Relaxed structures: R-3m Bi(01-12) on Pmc21 ScAlN2(110) [wurtzite (10-10)]

3 cells of Bi(01-12) on 2 of ScAlN2(110), with [01-1-1] along [001]; the film is strained by +3.0% and +0.0% in the plane and −0.5% along its normal. The learned potential PET-MAD placed the film on the substrate, for up to three pairs of terminations. DFT then relaxed up to 6 Å on each side of the interface, with the rest of the substrate held and the rest of the film rigid, and the same atoms of each slab alone.

The interface (Al28Bi24N56Sc28), relaxed in r2SCAN+rVV10:
136
Lattice="4.9339 0 0 0 13.5687 0 0 0 44.8" pbc="T T F"
Sc 2.516 4.677 7.087
Sc 2.516 11.462 7.087
N 4.404 1.122 7.203
N 4.497 4.73 7.245
N 4.404 7.907 7.203
N 4.497 11.514 7.245
Al 2.668 1.223 7.568
Al 2.668 8.007 7.568
N 1.935 6.409 8.019
N 1.935 13.193 8.019
Sc 4.923 2.88 8.076
Al 0.035 6.357 8.052
Sc 4.923 9.665 8.076
Al 0.035 13.141 8.052
N 2.164 2.896 8.181
N 2.164 9.681 8.181
Sc 2.455 6.293 10.046
N 4.607 6.376 10.015
Sc 2.455 13.078 10.046
N 4.607 13.16 10.015
N 4.436 2.754 10.104
Al 2.566 2.873 10.098
N 4.436 9.538 10.104
Al 2.566 9.657 10.098
N 1.969 1.298 10.909
N 1.969 8.082 10.909
Al 0.078 1.21 10.979
Sc 4.924 4.517 11.021
Al 0.078 7.995 10.979
Sc 4.924 11.301 11.021
N 2.157 4.477 11.066
N 2.157 11.261 11.066
Sc 2.464 1.184 12.906
N 4.626 1.225 12.883
Sc 2.464 7.968 12.906
N 4.626 8.01 12.883
N 4.437 4.391 13.01
Al 2.559 4.495 12.952
N 4.437 11.176 13.01
Al 2.559 11.279 12.952
N 1.97 2.951 13.819
N 1.97 9.735 13.819
Al 0.092 2.847 13.877
N 2.159 6.117 13.946
Sc 4.931 6.158 13.922
Al 0.092 9.631 13.877
N 2.159 12.901 13.946
Sc 4.931 12.943 13.922
Sc 2.464 2.81 15.803
N 4.626 2.852 15.779
Al 2.559 6.121 15.848
Sc 2.464 9.594 15.803
N 4.626 9.636 15.779
Al 2.559 12.906 15.848
N 4.437 6.018 15.906
N 4.437 12.802 15.906
N 1.97 4.577 16.715
N 1.97 11.361 16.715
N 2.159 0.959 16.842
Sc 4.931 1 16.819
Al 0.092 4.473 16.773
N 2.159 7.743 16.842
Sc 4.931 7.785 16.819
Al 0.092 11.258 16.773
Al 2.559 0.963 18.744
Sc 2.464 4.436 18.699
N 4.626 4.478 18.676
Al 2.559 7.748 18.744
Sc 2.464 11.221 18.699
N 4.626 11.262 18.676
N 4.437 0.86 18.803
N 4.437 7.644 18.803
N 1.97 6.203 19.612
N 1.97 12.988 19.612
N 2.159 2.585 19.739
Sc 4.931 2.627 19.715
Al 0.092 6.1 19.67
N 2.159 9.37 19.739
Sc 4.931 9.411 19.715
Al 0.092 12.884 19.67
Al 2.541 2.588 21.636
Sc 2.432 6.075 21.613
N 4.603 6.111 21.562
Al 2.543 9.378 21.633
Sc 2.443 12.852 21.606
N 4.608 12.893 21.555
N 4.429 2.51 21.704
N 4.429 9.295 21.702
Al 0.081 0.93 22.512
N 1.955 1.056 22.524
Al 0.077 7.733 22.545
N 1.952 7.839 22.499
N 2.106 4.185 22.612
Sc 4.896 4.298 22.588
N 2.127 10.993 22.581
Sc 4.909 11.071 22.604
N 4.578 0.919 24.41
N 4.577 7.725 24.445
Sc 2.424 0.903 24.529
Al 2.473 4.262 24.525
Sc 2.41 7.734 24.527
Al 2.482 11.007 24.515
N 4.348 4.159 24.602
N 4.366 10.976 24.607
Al 0.09 2.565 25.09
Al 0.111 9.379 25.207
N 1.975 5.861 25.285
N 1.991 12.646 25.28
N 1.894 9.496 25.401
N 1.861 2.716 25.487
Sc 4.929 5.94 25.545
Sc 4.928 12.706 25.566
Bi 1.96 2.791 27.835
Bi 3.896 9.516 28.042
Bi 1.956 11.863 28.197
Bi 4.009 0.572 28.251
Bi 3.964 5.013 28.343
Bi 1.903 7.237 28.299
Bi 4.441 9.576 31.086
Bi 4.494 0.558 31.345
Bi 1.564 7.319 31.333
Bi 1.592 11.811 31.282
Bi 1.632 2.769 31.356
Bi 4.485 4.979 31.384
Bi 4.18 0.508 34.704
Bi 2.112 2.771 34.709
Bi 4.18 5.03 34.704
Bi 2.112 7.293 34.709
Bi 4.18 9.553 34.704
Bi 2.112 11.816 34.709
Bi 4.548 0.512 37.749
Bi 4.548 5.035 37.749
Bi 4.548 9.557 37.749
Bi 1.644 2.773 37.769
Bi 1.644 7.296 37.769
Bi 1.644 11.819 37.769

The strained slab of R-3m Bi(01-12) alone (Bi24), relaxed in r2SCAN+rVV10:
24
Lattice="4.9339 0 0 0 13.5687 0 0 0 23.04" pbc="T T F"
Bi 3.604 0.502 6.73
Bi 1.563 2.764 6.733
Bi 3.604 5.025 6.73
Bi 1.563 7.287 6.733
Bi 3.604 9.548 6.73
Bi 1.563 11.809 6.733
Bi 4.015 0.499 9.753
Bi 1.147 2.76 9.758
Bi 4.015 5.021 9.753
Bi 1.147 7.283 9.758
Bi 4.015 9.544 9.753
Bi 1.147 11.806 9.758
Bi 3.491 0.509 13.244
Bi 1.423 2.772 13.25
Bi 3.491 5.032 13.244
Bi 1.423 7.295 13.25
Bi 3.491 9.555 13.244
Bi 1.423 11.818 13.25
Bi 3.86 0.513 16.29
Bi 0.955 2.774 16.31
Bi 3.86 5.036 16.29
Bi 0.955 7.297 16.31
Bi 3.86 9.559 16.29
Bi 0.955 11.82 16.31
